Relaxed structures: Fm-3m Al(111) on Pm-3n Nb3Ge(111)

7 cells of Al(111) on 1 of Nb3Ge(111), with [3-1-2] along [10-1]; the film is strained by −2.4% and −2.4% in the plane and +2.1% along its normal. The learned potential PET-MAD placed the film on the substrate, for up to three pairs of terminations. DFT then relaxed up to 6 Å on each side of the interface, with the rest of the substrate held and the rest of the film rigid, and the same atoms of each slab alone.

The interface (Al42Ge8Nb24), relaxed in r2SCAN+rVV10:
74
Lattice="7.26 0 0 -3.63 6.2873 0 0 0 38.4" pbc="T T F"
Ge 0.006 4.201 6.73
Nb 1.809 0.163 7.332
Nb 6.227 1.488 7.334
Nb 2.86 4.653 7.329
Ge 3.632 2.101 8.174
Nb 0.869 2.566 8.693
Nb -1.846 4.258 8.692
Nb 0.982 5.764 8.692
Ge 0.001 0.001 9.519
Nb 2.712 0.489 10.194
Nb 5.485 2.107 10.194
Nb 2.697 3.7 10.195
Ge 0 4.192 10.938
Nb 0.898 1.593 11.685
Nb -2.702 4.715 11.683
Nb 1.804 6.271 11.683
Ge 3.63 2.096 12.412
Nb -0.919 2.591 13.198
Nb 1.845 4.197 13.193
Nb -0.921 5.784 13.194
Ge 0.001 0 13.883
Nb 4.575 0.492 14.634
Nb 1.765 2.082 14.63
Nb 4.55 3.72 14.63
Ge 0.003 4.194 15.394
Nb -0.824 1.584 16.136
Nb 2.675 4.778 16.144
Nb -1.84 6.214 16.139
Ge 3.63 2.101 16.583
Nb -1.805 3.891 17.648
Nb 1.169 2.791 17.656
Nb 0.636 5.912 17.65
Al 1.634 0.107 18.905
Al 6.35 1.38 18.908
Al 2.89 4.826 18.913
Al -0.006 4.198 19.839
Al 4.149 0.576 20.215
Al 2.051 2.415 20.218
Al 4.681 3.315 20.214
Al 3.621 6.278 21.347
Al 2.503 0.878 22.386
Al 5.24 1.731 22.391
Al 0.484 2.666 22.357
Al 3.133 3.67 22.394
Al -1.559 4.527 22.353
Al 1.067 5.364 22.351
Al 5.7 0.293 24.7
Al 1.033 1.191 24.7
Al 3.626 2.089 24.7
Al -1.041 2.987 24.7
Al 1.552 3.885 24.7
Al 4.145 4.784 24.7
Al -0.522 5.682 24.7
Al 4.145 0.592 27.045
Al -0.522 1.49 27.045
Al 2.071 2.388 27.045
Al 4.663 3.287 27.045
Al -0.004 4.185 27.045
Al 2.589 5.083 27.045
Al -2.078 5.981 27.045
Al 2.596 0.892 29.387
Al 5.188 1.79 29.387
Al 0.521 2.689 29.387
Al 3.114 3.587 29.387
Al -1.553 4.485 29.387
Al 1.04 5.383 29.387
Al -3.627 6.281 29.387
Al 5.71 0.29 31.75
Al 1.043 1.188 31.75
Al 3.636 2.086 31.75
Al -1.031 2.985 31.75
Al 1.562 3.883 31.75
Al 4.155 4.781 31.75
Al -0.513 5.679 31.75

The strained slab of Fm-3m Al(111) alone (Al42), relaxed in r2SCAN+rVV10:
42
Lattice="7.26 0 0 -3.63 6.2873 0 0 0 25.6" pbc="T T F"
Al 4.152 0.597 6.924
Al -0.514 1.494 6.922
Al 2.075 2.39 6.931
Al 4.669 3.292 6.925
Al 0.003 4.188 6.923
Al 2.595 5.086 6.928
Al -2.072 5.984 6.929
Al 0.004 0.004 9.285
Al 2.6 0.904 9.285
Al 5.193 1.802 9.28
Al 0.523 2.7 9.282
Al 3.118 3.599 9.285
Al -1.55 4.496 9.285
Al 1.042 5.395 9.283
Al 5.706 0.309 11.628
Al 1.039 1.207 11.628
Al 3.631 2.105 11.628
Al -1.036 3.003 11.628
Al 1.557 3.901 11.628
Al 4.15 4.8 11.628
Al -0.517 5.698 11.628
Al 4.15 0.608 13.973
Al -0.517 1.506 13.973
Al 2.076 2.405 13.973
Al 4.669 3.303 13.973
Al 0.001 4.201 13.973
Al 2.594 5.099 13.973
Al -2.073 5.997 13.973
Al 0.008 0.01 16.315
Al 2.601 0.908 16.315
Al 5.194 1.807 16.315
Al 0.526 2.705 16.315
Al 3.119 3.603 16.315
Al -1.548 4.501 16.315
Al 1.045 5.399 16.315
Al 5.716 0.306 18.678
Al 1.048 1.204 18.678
Al 3.641 2.103 18.678
Al -1.026 3.001 18.678
Al 1.567 3.899 18.678
Al 4.16 4.797 18.678
Al -0.507 5.695 18.678

The interface (Al42Ge8Nb24), relaxed in r2SCAN+rVV10:
74
Lattice="7.26 0 0 -3.63 6.2873 0 0 0 38.4" pbc="T T F"
Nb 1.678 0.215 7.042
Nb 6.245 1.351 7.044
Nb 2.976 4.738 7.04
Ge 3.633 2.1 7.766
Nb 0.832 2.572 8.323
Nb -1.826 4.286 8.326
Nb 0.999 5.732 8.319
Ge 0.003 0.002 9.264
Nb 2.741 0.491 9.832
Nb 5.47 2.128 9.831
Nb 2.684 3.675 9.834
Ge 0 4.192 10.627
Nb 0.913 1.599 11.34
Nb -2.704 4.7 11.338
Nb 1.793 6.281 11.338
Ge 3.63 2.096 12.067
Nb -0.925 2.597 12.832
Nb 1.842 4.186 12.832
Nb -0.912 5.787 12.829
Ge 3.629 6.286 13.546
Nb 4.567 0.485 14.286
Nb 1.766 2.088 14.282
Nb 4.559 3.717 14.289
Ge 0.002 4.193 15.013
Nb -0.927 1.636 15.78
Nb 2.679 4.669 15.779
Nb -1.752 6.278 15.782
Ge 3.627 2.1 16.316
Nb 0.923 2.606 17.312
Nb -1.837 4.184 17.303
Nb 0.904 5.791 17.309
Ge 7.258 0.001 17.666
Al 2.62 0.689 18.62
Al 5.353 1.932 18.615
Al 2.909 3.679 18.611
Al -0.001 4.193 19.498
Al 0.538 1.565 19.887
Al -2.545 5.038 19.886
Al 1.996 5.981 19.886
Al 3.627 2.093 21.158
Al 1.594 0.347 22.046
Al 6.154 1.21 22.049
Al 1.07 3.018 22.044
Al -1.563 3.846 22.044
Al 3.133 4.727 22.044
Al 0.472 5.708 22.041
Al 4.658 0.895 24.375
Al 2.065 1.793 24.375
Al -0.527 2.691 24.375
Al 4.14 3.589 24.375
Al 1.547 4.487 24.375
Al -1.046 5.386 24.375
Al 3.621 6.284 24.375
Al 3.102 0.595 26.72
Al 0.51 1.494 26.72
Al 5.177 2.392 26.72
Al 2.584 3.29 26.72
Al -0.009 4.188 26.72
Al -2.602 5.086 26.72
Al 2.065 5.984 26.72
Al 1.544 0.302 29.062
Al 6.211 1.2 29.062
Al 3.619 2.098 29.062
Al 1.026 2.997 29.062
Al -1.567 3.895 29.062
Al 3.1 4.793 29.062
Al 0.507 5.691 29.062
Al 7.244 0.004 31.425
Al 4.651 0.902 31.425
Al 2.058 1.8 31.425
Al -0.535 2.698 31.425
Al 4.132 3.596 31.425
Al 1.54 4.495 31.425
Al -1.053 5.393 31.425
